Relaxed structures: Pm-3m Sr3BiN(100) on Pa-3 FeS2(100)

2 cells of Sr3BiN(100) on 2 of FeS2(100), with [001] along [010]; the film is strained by +3.5% and +3.5% in the plane and −1.3% along its normal. The learned potential PET-MAD placed the film on the substrate, for up to three pairs of terminations. DFT then relaxed up to 6 Å on each side of the interface, with the rest of the substrate held and the rest of the film rigid, and the same atoms of each slab alone.

The interface (10 Bi, 36 Fe, 10 N, 72 S and 30 Sr atoms), relaxed in r2SCAN+rVV10:
158
Lattice="5.3892 0 0 0 10.7784 0 0 0 64" pbc="T T F"
S 4.743 2.061 7.035
S 3.337 4.755 7.038
S 4.743 7.45 7.035
S 3.337 10.144 7.038
Fe 5.34 0.066 7.755
Fe 2.745 2.758 7.755
Fe 5.34 5.455 7.755
Fe 2.745 8.147 7.755
S 2.064 0.661 8.175
S 0.63 3.357 8.172
S 2.064 6.05 8.175
S 0.63 8.746 8.172
S 4.77 0.629 9.707
S 3.316 3.322 9.707
S 4.77 6.018 9.707
S 3.316 8.712 9.707
Fe 5.384 2.689 10.318
Fe 2.704 5.382 10.319
Fe 5.384 8.078 10.318
Fe 2.704 10.772 10.319
S 2.068 2.064 10.934
S 0.629 4.759 10.934
S 2.068 7.453 10.934
S 0.629 10.148 10.934
S 4.77 2.075 12.378
S 3.314 4.77 12.378
S 4.77 7.465 12.378
S 3.314 10.159 12.378
Fe 0 0 12.997
Fe 2.695 2.695 12.997
Fe 0 5.389 12.997
Fe 2.695 8.084 12.997
S 2.075 0.619 13.617
S 0.619 3.314 13.617
S 2.075 6.008 13.617
S 0.619 8.703 13.617
S 4.77 0.619 15.073
S 3.314 3.314 15.073
S 4.77 6.008 15.073
S 3.314 8.703 15.073
Fe 2.695 0 15.692
Fe 0 2.695 15.692
Fe 2.695 5.389 15.692
Fe 0 8.084 15.692
S 2.075 2.075 16.311
S 0.619 4.77 16.311
S 2.075 7.465 16.311
S 0.619 10.159 16.311
S 4.77 2.075 17.767
S 3.314 4.77 17.767
S 4.77 7.465 17.767
S 3.314 10.159 17.767
Fe 0 0 18.387
Fe 2.695 2.695 18.387
Fe 0 5.389 18.387
Fe 2.695 8.084 18.387
S 2.075 0.619 19.006
S 0.619 3.314 19.006
S 2.075 6.008 19.006
S 0.619 8.703 19.006
S 4.77 0.619 20.462
S 3.314 3.314 20.462
S 4.77 6.008 20.462
S 3.314 8.703 20.462
Fe 2.695 0 21.081
Fe 0 2.695 21.081
Fe 2.695 5.389 21.081
Fe 0 8.084 21.081
S 2.075 2.075 21.7
S 0.619 4.77 21.7
S 2.075 7.465 21.7
S 0.619 10.159 21.7
S 4.77 2.075 23.157
S 3.314 4.77 23.157
S 4.77 7.465 23.157
S 3.314 10.159 23.157
Fe 0 0 23.776
Fe 2.695 2.695 23.776
Fe 0 5.389 23.776
Fe 2.695 8.084 23.776
S 2.075 0.619 24.395
S 0.619 3.314 24.395
S 2.075 6.008 24.395
S 0.619 8.703 24.395
S 3.324 3.318 25.842
S 4.764 6.013 25.83
S 3.315 8.705 25.842
S 4.77 0.62 25.855
Fe 2.692 5.38 26.448
Fe 2.7 0.003 26.481
Fe 0.009 2.692 26.476
Fe 0.004 8.091 26.48
S 0.641 4.754 27.047
S 2.072 2.07 27.089
S 2.056 7.46 27.066
S 0.631 10.127 27.098
S 4.744 2.049 28.631
S 3.349 4.727 28.583
S 4.696 7.403 28.604
S 3.357 10.11 28.589
Fe 0.023 5.347 29.002
Fe 2.655 2.664 29.083
Fe 2.649 8.03 29.066
Fe 0.048 10.748 29.096
S 2.022 6.072 29.711
S 2.008 0.721 29.777
S 0.638 3.412 29.815
S 0.748 8.826 29.862
N 0.405 8.666 31.448
Sr 3.212 9.512 31.584
Sr 0.033 6.166 31.801
Sr 0.501 2.93 34.023
Bi 2.953 6.08 34.084
Sr 0.497 8.966 34.104
Bi 3.165 0.599 34.346
N 0.442 3.255 36.47
Sr 3.143 3.326 36.548
Sr 0.41 5.988 36.466
Sr 3.143 8.644 36.612
N 0.43 8.685 36.579
Sr 0.44 0.584 36.735
Bi 3.139 0.585 39.16
Sr 0.444 3.28 39.16
Bi 3.139 5.974 39.16
Sr 0.444 8.669 39.16
Sr 0.444 0.585 41.73
N 0.444 3.28 41.73
Sr 3.139 3.28 41.73
Sr 0.444 5.974 41.73
N 0.444 8.669 41.73
Sr 3.139 8.669 41.73
Bi 3.139 0.585 44.3
Sr 0.444 3.28 44.3
Bi 3.139 5.974 44.3
Sr 0.444 8.669 44.3
Sr 0.444 0.585 46.87
N 0.444 3.28 46.87
Sr 3.139 3.28 46.87
Sr 0.444 5.974 46.87
N 0.444 8.669 46.87
Sr 3.139 8.669 46.87
Bi 3.139 0.585 49.441
Sr 0.444 3.28 49.441
Bi 3.139 5.974 49.441
Sr 0.444 8.669 49.441
Sr 0.443 5.955 51.859
Sr 3.14 3.248 52.023
N 0.443 3.274 51.971
Sr 3.141 8.702 52.018
Sr 0.444 0.64 52.139
N 0.444 8.648 52.079
Bi 3.135 5.995 54.345
Sr 0.446 8.41 54.49
Bi 3.133 0.539 54.637
Sr 0.441 3.78 54.567
Sr 0.445 0.887 56.845
N 0.447 3.106 56.916
Sr 3.132 3.668 56.998

The strained slab of Pm-3m Sr3BiN(100) alone (10 Bi, 10 N and 30 Sr atoms), relaxed in r2SCAN+rVV10:
50
Lattice="5.3892 0 0 0 10.7784 0 0 0 40.32" pbc="T T F"
Sr 3.067 9.04 7.477
N 0.608 8.46 7.567
Sr 0.492 6.228 7.687
Bi 3.182 5.902 9.834
Sr 0.412 9.151 9.903
Sr 0.443 3.007 9.986
Bi 3.13 0.615 10.114
Sr 0.454 6.026 12.317
N 0.452 3.234 12.391
Sr 3.133 8.642 12.437
Sr 3.144 3.289 12.451
N 0.457 8.65 12.471
Sr 0.45 0.566 12.604
Bi 3.144 0.573 15.025
Sr 0.449 3.268 15.025
Bi 3.144 5.963 15.025
Sr 0.449 8.657 15.025
Sr 0.449 0.573 17.595
N 0.449 3.268 17.595
Sr 3.144 3.268 17.595
Sr 0.449 5.963 17.595
N 0.449 8.657 17.595
Sr 3.144 8.657 17.595
Bi 3.144 0.573 20.165
Sr 0.449 3.268 20.165
Bi 3.144 5.963 20.165
Sr 0.449 8.657 20.165
Sr 0.449 0.573 22.735
N 0.449 3.268 22.735
Sr 3.144 3.268 22.735
Sr 0.449 5.963 22.735
N 0.449 8.657 22.735
Sr 3.144 8.657 22.735
Bi 3.144 0.573 25.305
Sr 0.449 3.268 25.305
Bi 3.144 5.963 25.305
Sr 0.449 8.657 25.305
Sr 0.448 5.943 27.724
N 0.448 3.262 27.836
Sr 3.145 3.237 27.888
N 0.449 8.636 27.944
Sr 3.146 8.69 27.883
Sr 0.449 0.629 28.004
Bi 3.14 5.983 30.21
Sr 0.446 3.768 30.432
Sr 0.451 8.398 30.355
Bi 3.138 0.527 30.502
Sr 0.45 0.875 32.71
N 0.452 3.094 32.781
Sr 3.137 3.656 32.863
